Relaxed structures from a DFT study of these cases:
- a Ga vacancy with added H near the interface of amorphous SiO2 on amorphous InGaZnO4 (model 2)
- a Ga vacancy near the interface of amorphous SiO2 on amorphous InGaZnO4 (model 2)

They can include metastable forms and reference structures, such as a clean host or a free molecule. Learned potentials proposed many of the starting structures, and made any amorphous part.

A periodic cell (Ga19In20O150Si35Zn20, charge +2, net moment 1 μB), relaxed in r2SCAN:
244
Lattice="11 0 0 0 11 0 0 0 26.7144" pbc="T T T"
In 0.047 9.033 0.046
In 8.404 5.756 0.058
O 3.551 9.062 0.133
Zn 9.043 1.201 0.218
O 7.01 1.471 0.199
Zn 10.758 3.53 0.581
O 7.236 3.974 0.603
O 6.75 6.915 0.756
Zn 5.885 0.16 0.911
O 6.805 9.484 0.919
O 9.777 10.591 1.042
Ga 2.576 10.516 1.076
Zn 2.703 7.551 1.193
O 9.786 7.87 1.315
Zn 2.373 2.546 1.667
O 3.977 6.223 1.685
O 4.249 0.053 1.803
O 9.58 2.427 1.809
O 1.492 9.171 1.795
O 1.049 4.068 1.993
O 9.112 5.354 2.081
O 1.644 0.845 2.17
Zn 10.731 6.563 2.331
In 8.479 9.202 2.269
Zn 10.582 0.721 2.465
In 7.911 3.437 2.601
In 5.743 6.639 2.576
O 1.512 6.828 2.923
O 3.479 3.279 3.014
In 2.838 5.227 3.158
O 6.603 2.028 3.419
O 7.476 7.645 3.459
Ga 4.59 10.266 3.462
O 8.975 10.844 3.492
Ga 1.671 8.575 3.603
In 0.068 3.576 3.749
O 6.781 5.077 3.657
Ga 8.519 5.994 3.819
O 3.574 8.758 3.759
O 6.385 10.186 3.847
Zn 4.8 2.385 4.034
O 0.141 1.581 4.196
Zn 1.949 0.827 4.288
O 9.173 4.063 4.392
O 4.45 6.241 4.416
O 10.084 6.758 4.409
O 3.899 0.596 4.543
Ga 7.321 0.698 4.484
O 0.889 9.982 4.559
O 1.53 4.638 5.058
Zn 6.907 8.639 5.147
Zn 10.022 10.99 5.161
Ga 5.743 5.16 5.336
Ga 3.731 7.669 5.476
O 1.815 7.754 5.543
O 4.59 3.631 5.629
O 8.646 1.343 5.65
O 8.42 9.553 6
Ga 2.767 3.632 6.108
In 0.251 6.284 6.084
O 5.049 8.952 6.077
O 2.29 1.833 6.175
O 6.655 6.777 6.155
O 6.206 0.961 6.304
In 9.028 3.292 6.409
O 7.049 4.269 6.414
Ga 1.079 9.436 6.369
In 4.39 10.974 6.553
O 10.97 10.947 6.886
O 3.99 6.545 7.04
O 9.539 5.335 7.075
Zn 6.106 2.753 7.205
O 2.638 9.962 7.161
Zn 7.921 0.489 7.338
Ga 0.856 1.488 7.304
Ga 7.765 5.854 7.322
O 10.869 3.005 7.409
O 10.904 8.326 7.434
Ga 9.109 8.86 7.52
Zn 5.495 7.69 7.568
O 2.75 4.074 7.892
O 8.035 2.335 8.149
O 1.024 6.081 8.15
Ga 2.905 5.929 8.38
O 8.276 7.462 8.4
O 4.358 0.58 8.642
Zn 0.145 4.415 8.729
O 8.447 10.169 8.713
Zn 3.356 2.532 8.901
O 5.348 3.143 8.948
O 1.698 1.28 9.005
O 7.159 5.342 9.06
Ga 0.657 7.771 9.176
In 2.721 10.312 9.179
O 2.572 7.796 9.309
O 5.456 8.305 9.331
Ga 8.68 2.741 9.819
Ga 5.638 4.743 9.835
Ga 8.751 6.181 9.861
O 0.654 9.686 9.925
O 3.956 5.668 9.988
Zn 9.868 10.62 10.032
O 10.061 1.54 10.127
O 9.504 4.435 10.119
In 7.239 8.966 10.182
In 5.492 1.414 10.321
O 10.366 7.131 10.313
Ga 0.797 2.052 10.448
O 1.123 3.855 10.44
Ga 4.072 7.908 10.503
O 3.688 2.34 10.895
O 7.409 2.213 11.068
O 3.32 9.657 11.138
O 6.209 10.623 11.062
O 7.823 7.078 11.209
O 8.839 9.686 11.464
In 3.336 4.22 11.645
O 5.622 4.646 11.714
Zn 10.905 4.69 11.802
In 1.409 10.134 11.865
O 1.107 1.173 12.038
O 2.094 6.921 11.957
O 5.002 7.797 12.121
In 9.661 7.833 12.362
In 7.545 0.275 12.481
Zn 6.91 3.41 12.632
In 6.615 6.394 12.8
O 1.875 4.245 13.041
O 10.729 6.153 12.981
O 2.479 7.155 13.09
O 0.235 9.046 13.223
O 6.196 1.837 13.38
O 8.02 4.763 13.446
In 4.289 9.263 13.412
O 10.236 3.438 13.532
In 1.004 2.365 13.707
O 9.02 0.603 13.77
O 8.099 7.668 13.818
O 2.42 10.149 13.813
O 5.714 10.526 14.093
Zn 0.921 5.583 14.383
O 5.462 6.101 14.41
Si 9.114 4.136 14.498
Si 1.033 9.65 14.543
Si 5.603 1.057 14.681
O 4.086 1.504 15.027
O 0.17 10.926 15.04
Si 9.518 10.953 15.143
O 3.889 8.035 15.33
O 8.262 3.131 15.432
Si 8.033 8.139 15.375
O 8.896 9.496 15.436
O 1.756 2.745 15.469
O 9.93 5.09 15.613
Si 5.269 7.105 15.62
O 2.041 6.117 15.746
O 6.448 8.22 15.746
O 1.309 8.63 15.719
O 6.556 1.243 15.979
Si 3.236 2.5 16.02
O 4.109 3.855 16.184
Si 2.47 7.577 16.171
O 9.175 0.873 16.408
Si 7.953 1.92 16.466
O 8.673 7.143 16.457
Si 9.447 5.857 17.027
O 5.018 6.274 16.963
Si 4.684 4.747 17.397
O 3.024 1.806 17.452
O 2.811 7.859 17.701
O 8.481 4.94 17.915
O 7.917 2.392 18.001
O 6.026 4.087 17.952
O 10.618 6.337 18.033
O 0.712 0.734 18.369
Si 7.486 3.844 18.557
O 3.638 4.807 18.616
Si 1.992 1.732 18.675
O 1.382 3.149 19.163
Si 2.701 7.977 19.305
O 9.899 9.758 19.276
Si 10.867 0.047 19.575
Si 10.919 6.593 19.629
O 1.201 7.563 19.725
O 3.135 9.459 19.746
O 2.92 1.114 19.852
Si 3.816 5.383 20.123
O 3.699 6.983 20.069
O 7.49 3.884 20.17
O 9.913 1.125 20.346
O 0.159 5.152 20.353
O 9.747 7.417 20.416
Si 1.256 3.964 20.559
Si 9.315 8.969 20.613
Si 2.6 10.72 20.594
O 5.262 5.114 20.721
O 0.998 10.584 20.658
O 2.654 4.669 20.985
O 7.718 9.015 20.975
Si 6.547 4.432 21.373
O 0.935 2.871 21.723
Si 9.393 0.579 21.788
O 9.834 9.967 21.85
O 7.772 0.521 21.888
O 3.208 10.825 22.065
Si 7.226 10.002 22.196
O 5.995 3.212 22.288
O 7.326 5.525 22.255
O 5.625 9.901 22.273
O 10.034 1.509 22.943
Si 0.457 2.27 23.133
Si 4.45 10.683 23.052
O 9.607 4.983 23.394
O 8.878 7.416 23.397
Si 8.266 5.904 23.506
O 5.058 1.087 23.571
Si 5.417 2.648 23.66
O 7.797 9.713 23.706
O 1.382 1.23 24.007
O 4.027 3.365 24.188
O 0.482 3.481 24.201
O 0.939 6.016 24.273
Si 8.865 8.699 24.381
O 3.9 9.903 24.353
Si 10.781 4.893 24.468
O 6.541 2.912 24.815
O 3.233 7.343 24.811
O 7.552 5.675 24.916
O 10.281 9.274 24.869
Si 2.065 6.368 25.374
Si 4.022 8.659 25.35
O 5.602 8.319 25.46
Si 1.212 1.276 25.623
Si 3.491 3.524 25.698
O 8.191 8.207 25.81
O 2.761 4.952 25.904
O 10.242 4.909 26.032
O 10.801 1.839 26.203
O 2.398 2.359 26.242
O 1.535 10.82 26.263
Si 6.381 2.933 26.419
Si 6.761 8.252 26.546
O 1.315 7.149 26.588
O 4.765 3.173 26.698

A periodic cell (Ga19In20O150Si35Zn20, charge +2, net moment 1 μB), relaxed in r2SCAN:
244
Lattice="11 0 0 0 11 0 0 0 26.7144" pbc="T T T"
O 3.435 9.133 0.037
In 8.331 5.795 0.086
In 10.978 9.044 0.096
Zn 8.982 1.217 0.242
O 6.957 1.479 0.169
Zn 10.683 3.557 0.642
O 7.187 3.98 0.576
O 6.618 6.928 0.729
Zn 5.842 0.186 0.91
O 6.741 9.496 0.931
Ga 2.507 10.554 1.085
O 9.684 10.598 1.073
Zn 2.656 7.617 1.195
O 9.708 7.871 1.342
Zn 2.306 2.587 1.734
O 3.897 6.291 1.709
O 4.199 0.043 1.769
O 9.505 2.433 1.816
O 1.453 9.19 1.822
O 0.965 4.096 2.062
O 9.02 5.373 2.105
O 1.586 0.874 2.175
In 8.407 9.225 2.302
Zn 10.655 6.576 2.377
Zn 10.528 0.76 2.483
In 7.855 3.462 2.601
In 5.677 6.661 2.595
O 3.481 3.368 2.981
O 1.426 6.86 2.983
In 2.775 5.281 3.198
O 6.548 2.039 3.369
Ga 4.544 10.289 3.435
O 7.409 7.662 3.484
Ga 1.604 8.608 3.648
O 8.958 10.848 3.553
O 6.704 5.089 3.675
In 0.021 3.617 3.849
O 3.509 8.803 3.78
O 6.339 10.208 3.821
Ga 8.437 5.996 3.86
Zn 4.766 2.455 4.031
O 0.101 1.621 4.245
Zn 1.881 0.846 4.285
O 3.829 0.656 4.45
O 9.092 4.06 4.425
O 4.395 6.285 4.428
Ga 7.235 0.74 4.495
O 10.004 6.753 4.451
O 0.824 10.017 4.613
O 1.5 4.646 5.124
Zn 10.017 0.068 5.204
Zn 6.819 8.674 5.168
Ga 5.67 5.18 5.361
Ga 3.691 7.733 5.487
O 1.761 7.808 5.586
O 8.585 1.304 5.682
O 4.521 3.665 5.657
In 0.195 6.317 6.114
O 4.994 9.016 6.105
O 8.255 9.605 6.123
O 6.12 1.083 6.173
O 2.335 1.806 6.24
Ga 2.725 3.627 6.2
O 6.601 6.771 6.168
In 8.955 3.237 6.448
O 6.973 4.24 6.434
Ga 1.03 9.466 6.45
In 4.276 0.134 6.462
O 10.936 10.974 6.931
O 3.95 6.624 7.029
O 9.49 5.282 7.117
O 2.602 10.041 7.206
Zn 7.692 0.396 7.347
Zn 5.976 2.792 7.328
Ga 7.695 5.805 7.327
Ga 0.922 1.45 7.422
O 10.841 2.94 7.371
O 10.793 8.342 7.458
Zn 5.485 7.713 7.594
Ga 8.975 8.85 7.604
O 2.732 4.144 7.962
O 1.008 6.097 8.119
O 7.871 2.265 8.166
Ga 2.897 5.995 8.373
O 8.182 7.395 8.405
O 4.83 0.289 8.507
Zn 0.078 4.392 8.639
O 8.224 10.089 8.833
O 1.733 1.358 9.095
O 5.16 3.107 9.122
O 7.06 5.288 9.055
In 3.47 9.79 9.059
Ga 0.59 7.764 9.179
Zn 2.997 2.939 9.438
O 2.509 7.828 9.372
O 5.18 8.394 9.367
Ga 8.563 2.666 9.821
Ga 8.666 6.083 9.81
O 4.088 5.788 9.877
Ga 5.596 4.695 9.992
O 9.903 1.429 10.108
O 9.382 4.337 10.096
O 0.338 9.441 10.127
Zn 9.721 10.521 10.06
O 10.399 6.825 10.241
In 5.373 1.275 10.274
O 0.984 3.748 10.37
In 6.999 8.876 10.389
Ga 0.618 1.95 10.456
Ga 4.012 7.426 10.767
O 3.473 10.535 10.994
O 7.331 2.095 11.123
O 3.655 2.172 11.16
O 7.946 7.066 11.206
O 6.088 10.599 11.335
Zn 10.99 5.037 11.424
O 8.704 9.686 11.595
In 1.592 10.03 11.673
O 5.964 4.744 11.794
O 0.928 1.036 12.022
O 2.32 5.499 12.028
O 5.485 7.908 11.963
O 2.868 8.14 12.132
In 9.703 7.91 12.238
O 3.235 4.585 12.328
In 7.615 0.351 12.528
Zn 6.999 3.371 12.675
In 4.495 9.686 12.736
O 10.866 6.301 12.828
In 6.802 6.378 12.852
Zn 1.54 7.117 13.201
O 0.466 9.031 13.313
O 6.32 1.86 13.636
O 8.111 4.716 13.605
O 2.616 10.433 13.747
O 9.174 0.673 13.788
In 0.757 1.984 13.793
O 10.41 3.452 13.76
O 8.301 7.553 13.885
O 5.829 10.447 14.154
In 3.585 4.994 14.351
O 5.339 6.215 14.446
Si 1.318 9.836 14.472
O 2.45 3.008 14.571
Si 9.222 4.109 14.649
Si 5.814 0.914 14.855
O 0.355 0.099 14.965
O 2.304 6.485 15.035
Si 9.665 10.973 15.131
O 4.345 1.328 15.433
Si 8.286 8.104 15.405
O 9.124 9.488 15.363
O 8.338 3.045 15.514
O 4.136 8.199 15.734
Si 3.321 2.471 15.839
O 9.896 5.043 15.816
Si 5.42 7.212 15.764
O 6.705 8.153 15.8
O 1.573 8.902 15.751
O 6.805 1.024 16.139
O 4.172 3.908 16.141
Si 2.62 7.72 16.088
O 9.397 0.835 16.451
Si 8.142 1.844 16.561
O 8.93 7.254 16.599
O 2.36 2.094 17.037
O 5.288 6.164 17
Si 9.458 5.842 17.162
Si 4.852 4.686 17.469
O 2.539 7.41 17.649
O 6.062 3.791 17.955
O 8.321 5.046 17.997
O 8.159 2.38 18.082
O 10.628 6.163 18.227
O 0.484 0.774 18.287
Si 1.758 1.771 18.504
Si 7.549 3.774 18.619
O 3.708 4.729 18.577
O 1.291 3.144 19.204
Si 2.607 7.848 19.22
O 9.843 9.715 19.302
O 2.905 1.015 19.369
O 3.059 9.378 19.437
Si 10.779 0.032 19.553
Si 10.9 6.526 19.794
O 1.168 7.522 19.848
O 3.676 6.929 19.985
Si 3.839 5.337 20.095
O 7.489 3.8 20.226
Si 2.624 10.694 20.288
O 9.88 1.11 20.372
O 9.727 7.386 20.522
O 1.032 10.605 20.503
Si 1.262 3.913 20.637
O 0.172 5.116 20.566
O 5.314 5.126 20.636
Si 9.306 8.946 20.673
O 2.705 4.591 20.952
O 7.717 8.999 21.026
Si 6.524 4.398 21.395
O 3.316 10.863 21.719
Si 9.381 0.569 21.823
O 1.01 2.784 21.765
O 7.761 0.506 21.91
O 9.867 9.97 21.864
Si 7.209 9.992 22.235
O 5.86 3.216 22.274
O 7.29 5.489 22.277
O 5.616 9.874 22.266
Si 4.373 10.666 22.916
O 10.016 1.52 22.957
Si 0.448 2.255 23.179
O 9.561 4.975 23.422
O 8.807 7.406 23.417
O 4.924 1.07 23.497
Si 8.217 5.887 23.539
Si 5.3 2.627 23.652
O 7.788 9.725 23.734
O 1.35 1.216 24.057
O 3.724 9.836 24.14
O 3.922 3.342 24.198
O 0.457 3.497 24.201
O 0.885 6.022 24.299
Si 8.818 8.676 24.421
Si 10.733 4.894 24.504
O 6.444 2.879 24.784
O 3.195 7.322 24.811
O 7.488 5.655 24.935
O 10.236 9.227 24.904
Si 3.926 8.702 25.273
Si 2.015 6.376 25.401
O 5.528 8.451 25.428
Si 1.139 1.295 25.673
Si 3.42 3.522 25.724
O 8.102 8.188 25.825
O 2.702 4.955 25.926
O 10.181 4.915 26.056
O 10.723 1.878 26.206
O 2.331 2.367 26.28
O 1.422 10.835 26.302
Si 6.327 2.941 26.398
Si 6.66 8.282 26.544
O 1.268 7.166 26.607
O 4.715 3.181 26.69

A periodic cell (Ga19In20O150Si35Zn20, charge +3), relaxed in r2SCAN:
244
Lattice="11 0 0 0 11 0 0 0 26.7144" pbc="T T T"
In 8.446 5.837 0.109
O 3.517 9.039 0.092
Zn 9.027 1.16 0.204
O 7.004 1.51 0.201
Zn 10.743 3.504 0.57
O 7.214 4.025 0.622
O 6.72 6.941 0.736
Zn 5.865 0.194 0.885
O 6.767 9.505 0.884
Ga 2.553 10.485 1.045
O 9.749 10.522 0.98
Zn 2.691 7.53 1.169
O 9.727 7.763 1.216
Zn 2.381 2.503 1.664
O 3.945 6.192 1.669
O 4.226 0.031 1.768
O 9.576 2.397 1.817
O 1.464 9.133 1.77
O 1.052 4.035 1.984
O 9.115 5.317 2.107
O 1.63 0.804 2.153
In 8.458 9.155 2.197
Zn 10.716 6.548 2.316
Zn 10.575 0.675 2.41
In 7.887 3.41 2.579
In 5.725 6.59 2.552
O 1.482 6.796 2.945
O 3.453 3.232 3.048
In 2.815 5.185 3.136
O 6.579 1.979 3.378
O 7.452 7.611 3.439
Ga 4.555 10.242 3.426
O 8.943 10.761 3.466
Ga 1.656 8.561 3.577
In 0.032 3.524 3.706
O 6.761 5.04 3.669
O 3.552 8.724 3.726
Ga 8.489 5.964 3.817
O 6.337 10.121 3.814
Zn 4.797 2.343 4.053
Zn 1.931 0.802 4.238
O 0.142 1.554 4.225
Ga 7.35 0.601 4.339
O 9.148 4.013 4.379
O 4.446 6.206 4.387
O 10.038 6.775 4.388
O 3.854 0.56 4.518
O 0.866 9.945 4.551
O 1.504 4.588 5.072
Zn 6.866 8.597 5.123
Zn 10.045 10.993 5.098
Ga 5.727 5.141 5.361
Ga 3.731 7.636 5.436
O 1.818 7.745 5.546
O 8.58 1.23 5.59
O 4.571 3.607 5.662
In 0.265 6.294 5.988
Ga 2.752 3.592 6.122
O 5.003 8.921 6.074
O 8.298 9.511 6.087
O 2.326 1.782 6.237
O 6.684 6.701 6.184
O 6.12 0.905 6.3
In 8.979 3.144 6.337
O 7.049 4.202 6.432
Ga 1.038 9.39 6.369
In 4.308 10.973 6.554
O 10.917 10.874 6.869
O 9.633 5.19 6.99
O 4.021 6.472 6.973
Zn 6.065 2.666 7.188
O 2.563 9.991 7.192
Zn 7.807 0.271 7.259
Ga 0.874 1.357 7.305
Ga 7.85 5.726 7.303
O 10.761 2.78 7.418
O 10.87 8.283 7.45
Zn 5.508 7.659 7.543
Ga 9.054 8.775 7.553
O 2.592 4.05 7.934
O 7.958 2.138 8.052
O 1.071 6.096 8.091
Zn 0.265 4.384 8.229
O 8.34 7.269 8.339
Ga 2.966 5.945 8.358
O 4.256 0.628 8.699
O 8.329 9.983 8.79
O 5.335 3.157 8.918
Zn 3.301 2.552 8.962
O 1.603 1.308 9.085
O 7.47 5.059 9.148
Ga 0.685 7.722 9.173
In 2.734 10.237 9.215
O 2.589 7.767 9.281
O 5.42 8.267 9.303
Ga 8.543 2.506 9.713
Ga 5.791 4.697 9.831
O 4.148 5.666 9.856
Ga 8.831 6.234 9.854
O 9.652 4.131 9.953
O 0.631 9.617 9.979
Zn 9.763 10.364 10.069
O 9.83 1.282 10.177
In 5.409 1.497 10.375
Ga 0.495 1.897 10.431
O 0.072 3.834 10.407
O 10.46 6.996 10.356
In 7.033 8.928 10.423
Ga 4.094 7.804 10.567
O 3.666 2.572 10.939
O 7.304 2.369 11.034
O 6.207 10.76 11.066
O 7.935 7.013 11.249
O 3.336 9.602 11.155
O 8.736 9.614 11.591
O 5.742 4.746 11.745
In 3.605 4.458 11.812
O 3.058 6.71 11.891
In 1.452 10.123 11.894
O 1.052 1.198 12.02
O 5.431 8.074 12
Zn 0.011 4.769 12.161
In 9.713 7.871 12.449
In 7.463 0.225 12.605
Zn 7.019 3.441 12.679
O 1.84 4.254 12.823
In 6.715 6.46 12.88
O 2.753 7.336 13.044
O 10.888 6.321 13.153
O 0.236 9.159 13.287
O 6.206 1.899 13.405
In 4.275 9.188 13.409
O 8.072 4.812 13.52
O 10.252 3.474 13.61
In 0.997 2.331 13.736
O 9.007 0.619 13.798
O 2.453 10.261 13.823
O 8.202 7.641 13.923
O 5.68 10.574 14.049
Zn 1.394 5.836 14.248
O 5.339 6.371 14.343
Si 9.14 4.173 14.608
Si 1.079 9.77 14.578
Si 5.586 1.094 14.685
O 0.215 0.08 15.038
O 4.083 1.581 15.018
Si 9.55 0.001 15.17
O 1.882 3.051 15.317
O 8.244 3.131 15.456
Si 8.131 8.165 15.466
O 3.96 8.261 15.48
O 9.039 9.501 15.467
O 9.896 5.108 15.723
Si 5.301 7.267 15.666
O 2.213 6.266 15.824
O 6.54 8.313 15.781
O 1.361 8.771 15.774
O 6.54 1.24 15.988
Si 3.276 2.635 15.985
O 4.228 3.927 16.188
Si 2.537 7.749 16.271
O 9.16 0.889 16.442
Si 7.927 1.927 16.496
O 8.694 7.182 16.595
O 5.108 6.356 16.963
Si 9.48 5.878 17.128
O 2.92 1.913 17.365
Si 4.746 4.841 17.415
O 2.826 8.002 17.812
O 7.882 2.404 18.024
O 6.073 4.189 18.006
O 8.553 4.949 18.05
O 10.678 6.371 18.096
O 0.686 0.784 18.354
Si 1.962 1.792 18.639
Si 7.512 3.86 18.619
O 3.656 4.894 18.594
O 1.354 3.194 19.171
O 9.937 9.787 19.281
Si 2.723 8.033 19.422
Si 10.865 0.106 19.58
Si 10.944 6.628 19.695
O 2.947 1.152 19.753
O 1.227 7.594 19.83
O 3.157 9.494 19.922
Si 3.825 5.406 20.129
O 3.733 7.009 20.128
O 7.493 3.831 20.231
O 9.877 1.165 20.332
O 0.157 5.185 20.424
O 9.75 7.456 20.444
Si 1.252 3.99 20.58
Si 9.319 9.009 20.606
Si 2.616 10.835 20.623
O 5.262 5.081 20.719
O 1.009 10.717 20.683
O 7.714 9.066 20.941
O 2.662 4.681 20.975
Si 6.514 4.375 21.403
O 0.949 2.882 21.735
Si 9.37 0.619 21.779
O 9.828 10.011 21.843
O 7.75 0.558 21.882
O 3.244 0.07 22.075
O 5.596 9.946 22.241
Si 7.197 10.037 22.162
O 5.94 3.147 22.293
O 7.261 5.465 22.317
O 10.014 1.541 22.936
Si 0.448 2.276 23.134
Si 4.446 10.724 23.066
O 9.573 4.975 23.415
O 8.803 7.408 23.368
Si 8.232 5.888 23.518
O 5.118 1.046 23.721
Si 5.409 2.629 23.7
O 7.774 9.725 23.668
O 1.359 1.223 24.005
O 4 3.327 24.197
O 0.462 3.475 24.216
O 0.906 6.008 24.264
Si 8.826 8.699 24.344
O 3.823 9.855 24.275
Si 10.758 4.883 24.481
O 6.536 2.99 24.829
O 3.216 7.303 24.79
O 10.27 9.222 24.804
O 7.561 5.701 24.964
Si 3.983 8.64 25.303
Si 2.042 6.343 25.36
O 5.569 8.33 25.414
Si 1.192 1.257 25.618
Si 3.468 3.503 25.705
O 8.148 8.239 25.779
O 2.724 4.925 25.897
O 10.228 4.903 26.046
O 10.783 1.818 26.206
O 1.505 10.793 26.243
O 2.385 2.329 26.252
Si 6.372 2.979 26.433
Si 6.715 8.273 26.513
O 1.297 7.13 26.575
O 4.747 3.179 26.71
In 0.016 9.003 26.708

A periodic cell (Ga19In20O150Si35Zn20, charge +1, net moment 2 μB), relaxed in r2SCAN:
244
Lattice="11 0 0 0 11 0 0 0 26.7144" pbc="T T T"
O 3.442 9.12 0.009
In 10.947 9.061 0.049
In 8.404 5.888 0.114
Zn 9.015 1.191 0.222
O 6.971 1.538 0.186
Zn 10.729 3.551 0.567
O 7.187 4.044 0.594
O 6.635 6.972 0.712
Zn 5.855 0.221 0.896
O 6.75 9.537 0.87
O 9.694 10.571 1.024
Ga 2.508 10.529 1.06
Zn 2.674 7.591 1.174
O 9.669 7.836 1.272
O 4.209 0.031 1.743
Zn 2.386 2.52 1.691
O 3.947 6.26 1.672
O 9.573 2.436 1.783
O 1.444 9.169 1.795
O 1.073 4.062 1.949
O 9.088 5.359 2.079
O 1.611 0.844 2.156
Zn 10.687 6.624 2.346
In 8.405 9.264 2.266
Zn 10.55 0.719 2.449
In 7.903 3.437 2.554
In 5.72 6.624 2.582
O 1.477 6.822 2.914
O 3.522 3.29 2.992
In 2.822 5.226 3.127
O 6.655 1.99 3.402
Ga 4.581 10.195 3.382
O 7.461 7.612 3.459
Ga 1.653 8.568 3.618
O 8.934 10.802 3.616
In 0.103 3.566 3.694
O 6.781 5.043 3.658
O 3.562 8.684 3.672
O 6.385 10.124 3.689
Ga 8.518 5.986 3.828
Zn 4.827 2.307 3.933
Zn 1.902 0.783 4.248
O 0.128 1.614 4.252
O 9.196 4.051 4.311
O 3.865 0.552 4.425
Ga 7.363 0.615 4.449
O 4.435 6.147 4.421
O 10.091 6.737 4.42
O 0.945 9.973 4.627
O 1.587 4.568 5.037
Zn 6.877 8.628 5.114
Zn 10.097 0.089 5.194
Ga 5.775 5.072 5.327
Ga 3.721 7.608 5.447
O 1.805 7.732 5.533
O 4.678 3.499 5.63
O 8.614 1.32 5.805
O 5.034 8.898 5.935
O 6.179 0.744 6.089
Ga 2.804 3.513 6.066
In 0.291 6.262 6.097
O 2.349 1.711 6.22
O 6.648 6.607 6.165
O 8.296 9.453 6.164
In 9.155 3.27 6.262
O 7.128 4.082 6.449
In 4.272 10.929 6.417
Ga 1.099 9.405 6.472
Zn 6.126 2.513 6.922
O 0.007 10.9 6.939
O 9.554 5.278 6.999
O 3.97 6.61 7.058
Zn 7.813 0.188 7.294
O 2.693 9.818 7.289
Ga 0.897 1.429 7.406
O 10.889 2.962 7.374
Ga 7.733 5.692 7.382
Zn 5.556 7.65 7.514
O 10.908 8.272 7.542
Ga 9.069 8.713 7.633
O 2.947 3.967 7.83
O 1.176 6.03 8.11
O 4.473 0.636 8.439
Ga 3.019 5.756 8.352
O 8.28 7.251 8.423
O 7.361 1.847 8.462
Zn 0.036 4.448 8.71
O 8.347 9.966 8.839
Zn 3.338 2.365 8.887
O 5.461 8.802 8.971
O 1.704 1.367 9.091
O 6.936 5.279 9.082
In 3.572 9.709 9.18
Ga 0.652 7.659 9.281
O 9.274 4.208 9.743
O 9.979 1.386 9.76
Ga 8.564 2.543 9.751
O 4.929 3.016 9.766
O 2.486 7.878 9.758
In 5.895 1.211 9.914
O 4.065 5.814 9.898
Ga 8.671 5.977 9.86
Ga 5.53 4.708 10.133
Zn 9.726 10.523 10.13
O 10.494 6.53 10.179
In 7.016 8.795 10.327
Ga 0.588 2.057 10.404
O 0.944 3.838 10.447
O 0.124 9.182 10.473
O 3.372 10.647 11.011
O 7.548 2.056 11.241
O 8.019 7.064 11.218
O 6.088 10.6 11.207
Ga 3.568 7.085 11.259
Zn 0.452 5.236 11.577
O 8.611 9.72 11.616
O 5.34 7.833 11.782
In 1.514 10.118 11.775
O 0.649 1.066 11.934
O 6.058 4.789 11.893
O 3.2 2.306 12.006
In 9.759 8.032 12.22
O 4.031 3.089 12.396
O 2.703 5.808 12.388
O 2.81 8.465 12.513
In 4.536 9.711 12.545
In 7.526 0.308 12.591
Zn 7.126 3.389 12.716
In 6.828 6.426 12.887
O 10.913 6.457 12.873
Zn 1.505 7.289 13.456
O 0.356 9.184 13.473
O 6.313 1.899 13.607
In 0.881 1.871 13.825
O 8.17 4.653 13.778
O 2.158 0.04 13.891
O 10.367 3.184 13.878
O 8.301 7.6 13.871
O 8.799 0.38 14.114
O 5.631 10.537 14.078
In 3.446 5.222 14.187
O 5.289 6.371 14.415
O 2.37 3.3 14.559
Si 1.105 10.062 14.635
Si 5.667 1.008 14.79
Si 9.258 3.934 14.779
O 2.255 6.641 15.226
O 0.067 0.165 15.267
O 4.207 1.549 15.254
Si 8.266 7.986 15.446
Si 9.454 10.805 15.425
O 8.369 2.913 15.702
Si 5.384 7.369 15.729
O 6.693 8.283 15.747
O 4.132 8.387 15.736
O 9.274 9.222 15.661
Si 3.28 2.725 15.786
O 1.631 9.135 15.827
O 10.03 4.866 15.902
O 4.167 4.112 16.102
O 6.531 1.073 16.157
Si 2.635 7.92 16.164
O 8.628 6.882 16.547
Si 7.915 1.728 16.69
O 9.008 0.55 16.768
O 2.366 2.258 17.002
O 5.252 6.364 16.994
Si 9.504 5.696 17.191
Si 4.839 4.876 17.432
O 2.593 7.634 17.729
O 6.097 4.058 17.93
O 7.825 2.245 18.213
O 8.589 4.801 18.171
O 10.636 6.33 18.167
O 0.482 0.903 18.251
Si 1.761 1.901 18.457
O 3.717 4.881 18.573
Si 7.5 3.744 18.685
O 1.272 3.26 19.171
O 2.902 1.146 19.34
Si 2.619 7.989 19.305
O 9.879 9.816 19.268
Si 10.773 0.164 19.516
O 3.075 9.509 19.57
Si 10.891 6.64 19.75
O 1.161 7.631 19.877
Si 3.82 5.444 20.107
O 3.671 7.042 20.061
O 9.836 1.212 20.334
O 7.399 3.798 20.285
Si 2.617 10.868 20.321
O 0.139 5.219 20.515
O 9.702 7.487 20.47
O 1.02 10.793 20.505
Si 1.229 4.018 20.605
Si 9.302 9.05 20.619
O 5.265 5.191 20.703
O 2.665 4.694 20.933
O 7.707 9.112 20.959
Si 6.457 4.419 21.441
O 0.982 2.878 21.73
O 3.31 0.072 21.754
Si 9.364 0.656 21.79
O 9.855 10.06 21.824
O 7.747 0.593 21.906
O 5.598 9.966 22.217
Si 7.196 10.07 22.193
O 5.795 3.214 22.288
O 7.24 5.479 22.34
O 10.02 1.587 22.929
Si 4.368 10.733 22.924
Si 0.457 2.309 23.145
O 9.565 5.005 23.402
O 8.772 7.428 23.37
O 4.952 1.078 23.612
Si 8.214 5.906 23.553
Si 5.295 2.649 23.691
O 7.78 9.758 23.68
O 1.365 1.254 24.004
O 3.711 9.833 24.095
O 3.913 3.37 24.205
O 0.477 3.533 24.186
O 0.892 6.055 24.258
Si 8.812 8.706 24.366
Si 10.744 4.928 24.478
O 6.448 2.95 24.8
O 3.206 7.323 24.773
O 10.244 9.225 24.834
O 7.542 5.686 24.977
Si 3.928 8.706 25.238
Si 2.014 6.398 25.37
O 5.53 8.46 25.384
Si 1.158 1.295 25.626
Si 3.415 3.549 25.727
O 8.099 8.236 25.775
O 2.685 4.975 25.915
O 10.214 4.944 26.034
O 10.737 1.873 26.147
O 2.346 2.367 26.254
O 1.45 10.839 26.254
Si 6.337 3 26.416
Si 6.663 8.312 26.505
O 1.275 7.191 26.573
O 4.713 3.222 26.698
